Relaxed structures from a DFT study of the etch step (*O)2SiF2 + HF(g) + H2O(g) → (*O)SiF3 + *OH + H2O(g) (HF breaking the Si-O back bond, with H2O as the proton's relay; once the site has reacted with 1 HF) on amorphous SiO2 with 4.1 OH per nm²

They can include metastable forms and reference structures, such as a clean host or a free molecule. Learned potentials proposed many of the starting structures, and made any amorphous part.

A slab (F3H15O60Si29), relaxed in r2SCAN+rVV10 with the first 34 atoms held:
107
Lattice="12.0481 0 0 -0.1842 12.0409 0 0 0 25" pbc="T T F"
H 6.495 8.504 6
H 1.397 2.37 6.221
H 5.891 4.253 6.189
H 11.44 11.547 6.235
O 0.269 11.591 6.618
O 0.771 2.226 6.933
O 8.161 3.645 7.092
H 10.633 4.226 7.212
Si 6.606 3.958 7.436
Si 6.571 8.685 7.449
Si 0.771 0.764 7.654
O 7.192 10.182 7.744
H 2.94 4.14 7.884
Si 9.444 3.98 8.027
O 5.941 2.668 8.148
O 7.549 7.546 8.092
O 5.076 8.57 8.086
O 2.237 0.405 8.21
O 6.488 5.182 8.481
O 9.145 0.083 8.704
O 11.695 0.874 8.784
O 9.067 5.368 8.81
O 3.884 10.753 8.875
O 9.703 2.679 8.951
Si 7.654 6.183 8.968
Si 7.948 10.878 9.001
Si 3.326 0.06 9.347
Si 10.2 1.178 9.301
Si 4.285 9.267 9.312
O 8.806 9.659 9.647
O 2.968 8.441 9.835
O 6.863 11.426 10.101
O 5.329 9.28 10.562
O 2.308 11.819 10.685
Si 2.941 4.256 9.346
O 2.956 5.854 9.49
Si 5.343 2.517 9.643
O 4.478 1.149 9.656
O 4.31 3.701 10.006
O 1.709 3.541 10.157
O 7.354 6.466 10.526
Si 2.855 7.019 10.574
O 6.584 2.652 10.661
O 10.258 1.054 10.907
Si 9.27 9.53 11.198
O 1.427 6.808 11.312
O 10.813 9.905 11.411
O 4.156 7.021 11.558
Si 1.273 3.23 11.702
Si 7.15 11.551 11.71
O 11.713 3.079 11.784
O 8.998 8.055 11.769
O 9.02 3.152 11.913
Si 4.986 8.391 11.909
Si 10.357 2.216 12.042
Si 7.493 2.562 12
Si 7.696 7.112 11.958
O 8.376 10.563 12.068
Si 2.058 0.253 12.161
O 7.744 0.979 12.177
O 2.027 1.886 12.246
O 0.372 11.758 12.336
O 6.425 7.976 12.5
O 1.734 4.533 12.599
Si 1.207 6.079 12.743
Si 11.618 10.414 12.716
O 5.975 11.153 12.759
O 4.017 9.226 12.888
O 8.048 6.021 13.072
O 0.544 9.198 13.132
O 6.66 3.209 13.219
O 11.739 6.089 13.311
O 2.81 11.588 13.284
O 10.415 1.52 13.49
H 3.674 4.172 13.656
O 2.039 7.03 13.781
H 7.184 3.64 13.929
O 10.62 10.895 13.906
Si 3.433 10.257 13.993
H 4.605 3.106 14.253
Si 1.273 8.378 14.337
O 3.805 3.617 14.433
H 8.018 9.827 14.378
Si 6.142 11.013 14.384
Si 10.749 0.354 14.566
Si 8.294 6.094 14.679
O 7.146 9.788 14.79
H 2.451 3.197 14.925
Si 11.332 6.429 14.879
O 2.365 9.431 14.908
O 4.662 10.714 14.944
O 6.904 0.337 15.045
O 9.757 6.737 14.963
O 8.187 4.517 15.07
F 1.52 3.082 15.224
O 0.104 0.62 15.299
H 0.522 1.493 15.316
O 0.113 7.79 15.306
H 7.087 7.884 15.352
O 7.167 6.926 15.463
O 9.515 0.304 15.614
H 0.348 4.584 15.684
O 11.649 5.177 15.838
H 8.265 4.195 15.971
Si 8.051 0.644 16.134
F 7.944 2.173 16.506
F 7.588 11.883 17.451

A slab (F3H15O60Si29), relaxed in r2SCAN+rVV10 with the first 34 atoms held:
107
Lattice="12.0481 0 0 -0.1842 12.0409 0 0 0 25" pbc="T T F"
H 6.495 8.504 6
H 1.397 2.37 6.221
H 5.891 4.253 6.189
H 11.44 11.547 6.235
O 0.269 11.591 6.618
O 0.771 2.226 6.933
O 8.161 3.645 7.092
H 10.633 4.226 7.212
Si 6.606 3.958 7.436
Si 6.571 8.685 7.449
Si 0.771 0.764 7.654
O 7.192 10.182 7.744
H 2.94 4.14 7.884
Si 9.444 3.98 8.027
O 5.941 2.668 8.148
O 7.549 7.546 8.092
O 5.076 8.57 8.086
O 2.237 0.405 8.21
O 6.488 5.182 8.481
O 9.145 0.083 8.704
O 11.695 0.874 8.784
O 9.067 5.368 8.81
O 3.884 10.753 8.875
O 9.703 2.679 8.951
Si 7.654 6.183 8.968
Si 7.948 10.878 9.001
Si 3.326 0.06 9.347
Si 10.2 1.178 9.301
Si 4.285 9.267 9.312
O 8.806 9.659 9.647
O 2.968 8.441 9.835
O 6.863 11.426 10.101
O 5.329 9.28 10.562
O 2.308 11.819 10.685
Si 2.939 4.256 9.347
O 2.964 5.855 9.498
Si 5.342 2.518 9.642
O 4.481 1.148 9.657
O 4.312 3.702 10.005
O 1.706 3.54 10.15
O 7.369 6.468 10.531
O 6.592 2.663 10.648
Si 2.843 7.021 10.577
O 10.243 1.033 10.905
Si 9.276 9.545 11.196
O 1.418 6.816 11.309
O 10.822 9.922 11.385
O 4.148 7.023 11.576
Si 1.276 3.235 11.701
Si 7.15 11.563 11.709
O 11.717 3.041 11.775
O 9.001 8.076 11.78
O 9.036 3.141 11.909
Si 4.989 8.399 11.912
Si 10.362 2.192 12.041
Si 7.5 2.579 11.986
Si 7.709 7.119 11.964
O 8.389 10.588 12.065
Si 2.065 0.274 12.158
O 7.719 0.994 12.188
O 2.05 1.9 12.236
O 0.371 11.791 12.34
O 6.423 7.968 12.501
O 1.682 4.544 12.585
Si 1.187 6.085 12.744
Si 11.635 10.427 12.685
O 5.979 11.145 12.754
O 4.019 9.231 12.89
O 8.072 6.042 13.088
O 0.585 9.228 13.08
O 6.685 3.286 13.182
H 4.342 5.605 13.222
O 11.72 6.143 13.31
O 2.815 11.597 13.277
O 10.402 1.481 13.485
H 5.06 4.294 13.623
O 2.035 7.052 13.763
H 7.22 3.662 13.918
O 10.631 10.868 13.89
O 4.461 4.985 13.952
Si 3.437 10.273 13.986
Si 1.28 8.406 14.305
H 8.009 9.827 14.345
Si 6.141 11.02 14.38
Si 10.717 0.321 14.558
Si 8.303 6.095 14.7
H 3.22 4.697 14.84
O 7.151 9.8 14.787
Si 11.36 6.466 14.894
O 2.359 9.46 14.901
O 4.663 10.72 14.943
O 6.897 0.345 15.041
O 9.775 6.692 15.02
O 8.165 4.516 15.076
O 0.053 0.733 15.282
O 0.098 7.87 15.274
F 2.457 4.538 15.419
H 7.107 7.901 15.361
O 7.191 6.945 15.482
O 9.497 0.233 15.619
H 0.676 4.96 15.823
O 11.799 5.253 15.85
H 8.22 4.187 15.976
H 0.307 0.315 16.107
Si 8.041 0.627 16.136
F 7.988 2.159 16.503
F 7.562 11.879 17.457

A slab (F3H15O60Si29), relaxed in r2SCAN+rVV10 with the first 34 atoms held:
107
Lattice="12.0481 0 0 -0.1842 12.0409 0 0 0 25" pbc="T T F"
H 6.495 8.504 6
H 1.397 2.37 6.221
H 5.891 4.253 6.189
H 11.44 11.547 6.235
O 0.269 11.591 6.618
O 0.771 2.226 6.933
O 8.161 3.645 7.092
H 10.633 4.226 7.212
Si 6.606 3.958 7.436
Si 6.571 8.685 7.449
Si 0.771 0.764 7.654
O 7.192 10.182 7.744
H 2.94 4.14 7.884
Si 9.444 3.98 8.027
O 5.941 2.668 8.148
O 7.549 7.546 8.092
O 5.076 8.57 8.086
O 2.237 0.405 8.21
O 6.488 5.182 8.481
O 9.145 0.083 8.704
O 11.695 0.874 8.784
O 9.067 5.368 8.81
O 3.884 10.753 8.875
O 9.703 2.679 8.951
Si 7.654 6.183 8.968
Si 7.948 10.878 9.001
Si 3.326 0.06 9.347
Si 10.2 1.178 9.301
Si 4.285 9.267 9.312
O 8.806 9.659 9.647
O 2.968 8.441 9.835
O 6.863 11.426 10.101
O 5.329 9.28 10.562
O 2.308 11.819 10.685
Si 2.952 4.26 9.349
O 2.973 5.86 9.487
Si 5.349 2.513 9.644
O 4.479 1.148 9.657
O 4.322 3.702 10.001
O 1.721 3.566 10.177
O 7.352 6.477 10.531
O 6.609 2.647 10.636
Si 2.871 7.017 10.577
O 10.261 1.042 10.906
Si 9.282 9.54 11.194
O 1.456 6.791 11.338
O 10.837 9.876 11.389
O 4.171 7.031 11.56
Si 1.285 3.233 11.717
Si 7.163 11.552 11.713
O 11.721 3.069 11.782
O 8.999 8.065 11.774
O 9.04 3.142 11.909
Si 4.982 8.406 11.913
Si 10.371 2.202 12.041
Si 7.502 2.57 11.986
Si 7.689 7.142 11.954
O 8.414 10.596 12.044
Si 2.05 0.258 12.155
O 7.729 0.985 12.191
O 2.028 1.883 12.246
O 0.368 11.752 12.326
O 6.425 8.005 12.522
O 1.718 4.51 12.651
Si 11.622 10.403 12.697
Si 1.244 6.061 12.768
O 5.998 11.12 12.765
O 4.012 9.229 12.899
O 8.031 6.058 13.093
O 0.545 9.188 13.138
O 6.673 3.266 13.165
O 11.764 6.08 13.34
O 2.791 11.587 13.278
O 10.431 1.504 13.49
O 2.045 7.03 13.817
H 7.169 3.621 13.919
O 10.617 10.873 13.88
Si 3.425 10.276 13.99
Si 1.285 8.392 14.346
Si 6.135 11.029 14.395
Si 10.729 0.324 14.553
Si 8.344 6.1 14.666
H 6.985 8.945 14.723
Si 11.379 6.43 14.891
O 2.367 9.446 14.919
O 7.176 9.882 14.885
O 4.639 10.754 14.937
O 6.886 0.356 15.048
O 9.797 6.753 14.996
O 8.242 4.544 15.094
O 0.05 0.701 15.317
O 0.13 7.794 15.332
O 7.251 7.084 15.376
O 9.486 0.251 15.594
H 8.511 4.167 15.934
H 0.417 4.733 15.936
O 11.623 5.189 15.894
H 9.763 8.51 15.892
H 8.855 9.739 15.948
H 0.246 0.057 16.017
Si 8.043 0.656 16.119
H 7.418 7.358 16.284
F 7.997 2.193 16.477
O 9.516 9.25 16.465
H 10.793 10.028 16.709
F 11.641 10.499 16.84
F 7.576 11.921 17.455

A slab (F3H15O60Si29), relaxed in r2SCAN+rVV10 with the first 34 atoms held:
107
Lattice="12.0481 0 0 -0.1842 12.0409 0 0 0 25" pbc="T T F"
H 6.495 8.504 6
H 1.397 2.37 6.221
H 5.891 4.253 6.189
H 11.44 11.547 6.235
O 0.269 11.591 6.618
O 0.771 2.226 6.933
O 8.161 3.645 7.092
H 10.633 4.226 7.212
Si 6.606 3.958 7.436
Si 6.571 8.685 7.449
Si 0.771 0.764 7.654
O 7.192 10.182 7.744
H 2.94 4.14 7.884
Si 9.444 3.98 8.027
O 5.941 2.668 8.148
O 7.549 7.546 8.092
O 5.076 8.57 8.086
O 2.237 0.405 8.21
O 6.488 5.182 8.481
O 9.145 0.083 8.704
O 11.695 0.874 8.784
O 9.067 5.368 8.81
O 3.884 10.753 8.875
O 9.703 2.679 8.951
Si 7.654 6.183 8.968
Si 7.948 10.878 9.001
Si 3.326 0.06 9.347
Si 10.2 1.178 9.301
Si 4.285 9.267 9.312
O 8.806 9.659 9.647
O 2.968 8.441 9.835
O 6.863 11.426 10.101
O 5.329 9.28 10.562
O 2.308 11.819 10.685
Si 2.945 4.264 9.352
O 2.951 5.861 9.497
Si 5.344 2.519 9.642
O 4.477 1.152 9.661
O 4.318 3.707 10.001
O 1.725 3.55 10.188
O 7.362 6.472 10.525
O 6.594 2.661 10.65
Si 2.861 7.021 10.59
O 10.26 1.033 10.905
Si 9.28 9.539 11.195
O 1.451 6.795 11.356
O 10.825 9.918 11.4
O 4.17 7.029 11.559
Si 1.292 3.236 11.731
Si 7.155 11.554 11.707
O 11.737 3.027 11.801
O 9.01 8.065 11.769
O 9.052 3.144 11.894
Si 4.993 8.398 11.914
Si 10.371 2.186 12.047
Si 7.521 2.57 11.975
Si 7.704 7.125 11.954
O 8.394 10.579 12.064
Si 2.073 0.257 12.164
O 7.74 0.986 12.167
O 2.077 1.895 12.277
O 0.379 11.785 12.347
O 6.438 7.992 12.498
O 1.697 4.519 12.66
Si 11.631 10.429 12.702
O 5.982 11.14 12.747
Si 1.22 6.075 12.795
O 4.021 9.229 12.894
O 8.057 6.035 13.069
O 0.575 9.225 13.108
O 6.719 3.258 13.19
O 2.832 11.599 13.28
O 11.742 6.126 13.356
O 10.39 1.49 13.498
H 3.576 2.45 13.8
O 2.038 7.047 13.829
H 5.047 2.956 13.871
H 7.247 3.682 13.903
O 10.626 10.885 13.901
Si 3.459 10.275 13.998
Si 1.289 8.421 14.333
O 4.248 2.786 14.403
H 8.037 9.834 14.403
Si 6.162 11.02 14.374
Si 10.717 0.329 14.58
Si 8.282 6.117 14.677
O 7.155 9.787 14.791
Si 11.329 6.521 14.903
O 2.376 9.468 14.913
O 4.688 10.722 14.944
O 6.965 0.348 14.968
O 9.746 6.761 14.961
O 8.191 4.542 15.074
O 0.102 0.577 15.287
O 0.105 7.886 15.311
H 7.072 7.909 15.34
O 7.157 6.951 15.458
O 9.517 0.311 15.661
H 4.61 2.021 15.743
H 0.22 1.304 15.9
O 11.706 5.313 15.917
H 8.129 4.223 15.978
Si 8.026 0.678 16.126
H 0.474 5.379 16.417
F 7.965 2.214 16.467
F 4.868 1.607 16.567
F 7.53 11.927 17.438

A slab (F3H13O59Si29), relaxed in r2SCAN+rVV10 with the first 34 atoms held:
104
Lattice="12.0481 0 0 -0.1842 12.0409 0 0 0 25" pbc="T T F"
H 6.495 8.504 6
H 1.397 2.37 6.221
H 5.891 4.253 6.189
H 11.44 11.547 6.235
O 0.269 11.591 6.618
O 0.771 2.226 6.933
O 8.161 3.645 7.092
H 10.633 4.226 7.212
Si 6.606 3.958 7.436
Si 6.571 8.685 7.449
Si 0.771 0.764 7.654
O 7.192 10.182 7.744
H 2.94 4.14 7.884
Si 9.444 3.98 8.027
O 5.941 2.668 8.148
O 7.549 7.546 8.092
O 5.076 8.57 8.086
O 2.237 0.405 8.21
O 6.488 5.182 8.481
O 9.145 0.083 8.704
O 11.695 0.874 8.784
O 9.067 5.368 8.81
O 3.884 10.753 8.875
O 9.703 2.679 8.951
Si 7.654 6.183 8.968
Si 7.948 10.878 9.001
Si 3.326 0.06 9.347
Si 10.2 1.178 9.301
Si 4.285 9.267 9.312
O 8.806 9.659 9.647
O 2.968 8.441 9.835
O 6.863 11.426 10.101
O 5.329 9.28 10.562
O 2.308 11.819 10.685
Si 2.95 4.263 9.349
O 2.962 5.863 9.479
Si 5.349 2.517 9.647
O 4.478 1.151 9.659
O 4.322 3.708 9.998
O 1.723 3.567 10.185
O 7.358 6.474 10.529
Si 2.87 7.014 10.577
O 6.594 2.653 10.665
O 10.255 1.03 10.904
Si 9.28 9.542 11.194
O 1.46 6.781 11.345
O 10.834 9.9 11.375
O 4.182 7.015 11.544
Si 1.287 3.23 11.724
Si 7.155 11.547 11.713
O 11.725 3.046 11.783
O 9.009 8.066 11.762
O 9.048 3.133 11.905
Si 4.989 8.391 11.904
Si 10.375 2.187 12.037
Si 7.512 2.568 12
Si 7.697 7.141 11.953
O 8.409 10.597 12.051
Si 2.064 0.262 12.157
O 7.717 0.98 12.206
O 2.039 1.884 12.25
O 0.379 11.761 12.34
O 6.434 8.015 12.503
O 1.689 4.507 12.668
Si 11.654 10.389 12.672
Si 1.219 6.061 12.777
O 5.975 11.132 12.759
O 3.982 9.205 12.867
O 8.033 6.065 13.094
O 0.601 9.178 13.057
O 6.742 3.243 13.239
O 11.741 6.121 13.34
O 2.809 11.584 13.279
O 10.426 1.471 13.481
O 2.041 7.015 13.826
H 7.242 3.794 13.867
O 10.679 10.817 13.901
Si 3.416 10.241 13.966
Si 1.279 8.387 14.309
F 4.304 2.153 14.399
Si 6.069 11.171 14.394
Si 10.661 0.27 14.529
Si 8.24 6.275 14.695
O 6.429 0.669 14.941
Si 11.297 6.521 14.876
O 9.734 6.848 14.941
O 2.341 9.451 14.906
O 4.633 10.671 14.931
O 7.235 10.229 14.987
H 8.069 10.7 15.188
O 8.048 4.755 15.252
O 0.096 7.873 15.291
H 7.218 8.208 15.283
O 9.315 0.083 15.443
O 11.959 0.716 15.394
O 7.17 7.247 15.399
H 8.719 0.835 15.519
Si 5.346 1.724 15.481
H 0.371 4.866 15.924
O 11.569 5.306 15.908
H 0.228 0.129 16.083
F 6.091 2.978 16.064
H 7.592 4.615 16.083
F 4.533 1.123 16.682

A slab (F3H13O59Si29), relaxed in r2SCAN+rVV10 with the first 34 atoms held:
104
Lattice="12.0481 0 0 -0.1842 12.0409 0 0 0 25" pbc="T T F"
H 6.495 8.504 6
H 1.397 2.37 6.221
H 5.891 4.253 6.189
H 11.44 11.547 6.235
O 0.269 11.591 6.618
O 0.771 2.226 6.933
O 8.161 3.645 7.092
H 10.633 4.226 7.212
Si 6.606 3.958 7.436
Si 6.571 8.685 7.449
Si 0.771 0.764 7.654
O 7.192 10.182 7.744
H 2.94 4.14 7.884
Si 9.444 3.98 8.027
O 5.941 2.668 8.148
O 7.549 7.546 8.092
O 5.076 8.57 8.086
O 2.237 0.405 8.21
O 6.488 5.182 8.481
O 9.145 0.083 8.704
O 11.695 0.874 8.784
O 9.067 5.368 8.81
O 3.884 10.753 8.875
O 9.703 2.679 8.951
Si 7.654 6.183 8.968
Si 7.948 10.878 9.001
Si 3.326 0.06 9.347
Si 10.2 1.178 9.301
Si 4.285 9.267 9.312
O 8.806 9.659 9.647
O 2.968 8.441 9.835
O 6.863 11.426 10.101
O 5.329 9.28 10.562
O 2.308 11.819 10.685
Si 2.952 4.261 9.351
O 2.962 5.861 9.485
Si 5.352 2.516 9.647
O 4.478 1.151 9.66
O 4.325 3.706 10
O 1.726 3.564 10.189
O 7.357 6.474 10.53
Si 2.869 7.015 10.58
O 6.606 2.648 10.651
O 10.257 1.027 10.904
Si 9.28 9.54 11.194
O 1.461 6.784 11.351
O 10.837 9.889 11.372
O 4.18 7.02 11.55
Si 1.288 3.23 11.728
Si 7.159 11.551 11.711
O 11.729 3.037 11.792
O 9.005 8.066 11.766
O 9.054 3.129 11.914
Si 4.987 8.397 11.906
Si 10.376 2.178 12.045
Si 7.513 2.572 11.996
Si 7.691 7.142 11.955
O 8.416 10.601 12.049
Si 2.068 0.262 12.158
O 7.718 0.983 12.203
O 2.047 1.885 12.257
O 0.384 11.755 12.337
O 6.432 8.022 12.505
O 1.69 4.508 12.67
Si 11.658 10.382 12.666
Si 1.225 6.063 12.784
O 5.981 11.13 12.756
O 3.982 9.215 12.868
O 8.018 6.071 13.103
O 0.61 9.176 13.058
O 6.719 3.269 13.201
O 2.817 11.596 13.284
O 11.749 6.126 13.354
O 10.428 1.456 13.487
H 7.202 3.807 13.848
O 2.052 7.018 13.829
O 10.684 10.811 13.896
Si 3.428 10.254 13.971
Si 1.294 8.393 14.31
Si 6.075 11.186 14.388
Si 10.719 0.264 14.534
Si 8.246 6.293 14.698
O 6.445 0.685 14.882
Si 11.303 6.539 14.884
O 9.741 6.871 14.942
O 2.349 9.463 14.908
O 4.647 10.677 14.937
O 7.25 10.256 14.996
O 8.052 4.768 15.238
H 8.078 10.73 15.204
O 0.018 0.721 15.32
O 0.114 7.881 15.299
H 7.246 8.236 15.28
O 7.189 7.277 15.403
O 9.439 0.069 15.535
F 5.341 2.901 15.792
H 9.079 0.865 15.942
O 11.552 5.325 15.928
H 0.354 0.139 16.005
H 0.384 4.963 16.036
Si 6.244 1.671 16.105
H 8.164 4.556 16.166
F 7.67 2.214 16.541
F 5.649 0.942 17.357

A slab (F3H13O59Si29), relaxed in r2SCAN+rVV10 with the first 34 atoms held:
104
Lattice="12.0481 0 0 -0.1842 12.0409 0 0 0 25" pbc="T T F"
H 6.495 8.504 6
H 1.397 2.37 6.221
H 5.891 4.253 6.189
H 11.44 11.547 6.235
O 0.269 11.591 6.618
O 0.771 2.226 6.933
O 8.161 3.645 7.092
H 10.633 4.226 7.212
Si 6.606 3.958 7.436
Si 6.571 8.685 7.449
Si 0.771 0.764 7.654
O 7.192 10.182 7.744
H 2.94 4.14 7.884
Si 9.444 3.98 8.027
O 5.941 2.668 8.148
O 7.549 7.546 8.092
O 5.076 8.57 8.086
O 2.237 0.405 8.21
O 6.488 5.182 8.481
O 9.145 0.083 8.704
O 11.695 0.874 8.784
O 9.067 5.368 8.81
O 3.884 10.753 8.875
O 9.703 2.679 8.951
Si 7.654 6.183 8.968
Si 7.948 10.878 9.001
Si 3.326 0.06 9.347
Si 10.2 1.178 9.301
Si 4.285 9.267 9.312
O 8.806 9.659 9.647
O 2.968 8.441 9.835
O 6.863 11.426 10.101
O 5.329 9.28 10.562
O 2.308 11.819 10.685
Si 2.952 4.261 9.351
O 2.955 5.859 9.489
Si 5.351 2.516 9.646
O 4.476 1.152 9.661
O 4.325 3.707 9.999
O 1.729 3.552 10.185
O 7.359 6.473 10.531
O 6.605 2.646 10.648
Si 2.867 7.016 10.583
O 10.256 1.031 10.905
Si 9.28 9.542 11.195
O 1.459 6.786 11.354
O 10.835 9.894 11.381
O 4.179 7.02 11.55
Si 1.285 3.229 11.722
Si 7.159 11.553 11.712
O 11.725 3.043 11.788
O 9.005 8.067 11.766
O 9.046 3.137 11.909
Si 4.987 8.397 11.907
Si 10.368 2.188 12.04
Si 7.507 2.573 11.995
Si 7.693 7.141 11.955
O 8.413 10.601 12.048
Si 2.067 0.256 12.159
O 7.722 0.986 12.201
O 2.034 1.882 12.27
O 0.383 11.756 12.341
O 6.432 8.017 12.505
O 1.689 4.506 12.663
Si 11.65 10.388 12.68
Si 1.22 6.06 12.786
O 5.979 11.134 12.755
O 3.985 9.217 12.866
O 8.029 6.068 13.101
O 0.594 9.179 13.076
O 6.703 3.268 13.194
O 11.74 6.122 13.346
O 2.818 11.593 13.285
O 10.426 1.479 13.489
O 2.042 7.017 13.832
H 7.174 3.801 13.855
O 10.671 10.831 13.899
Si 3.429 10.25 13.976
Si 1.291 8.394 14.32
Si 6.076 11.185 14.387
Si 10.713 0.279 14.54
Si 8.246 6.273 14.698
O 6.442 0.685 14.885
Si 11.331 6.516 14.89
O 2.359 9.45 14.91
O 4.651 10.673 14.937
O 9.759 6.783 14.967
O 7.256 10.259 14.99
O 7.995 4.754 15.234
H 8.079 10.739 15.206
H 0.388 1.508 15.272
O 0.114 7.871 15.313
H 7.278 8.243 15.274
O 0.012 0.632 15.374
O 7.216 7.285 15.403
O 9.424 0.088 15.526
F 5.271 2.856 15.81
O 11.711 5.298 15.897
H 9.094 0.869 15.981
Si 6.21 1.649 16.119
H 7.988 4.558 16.172
H 0.425 5.417 16.466
F 7.614 2.234 16.566
F 5.632 0.891 17.362
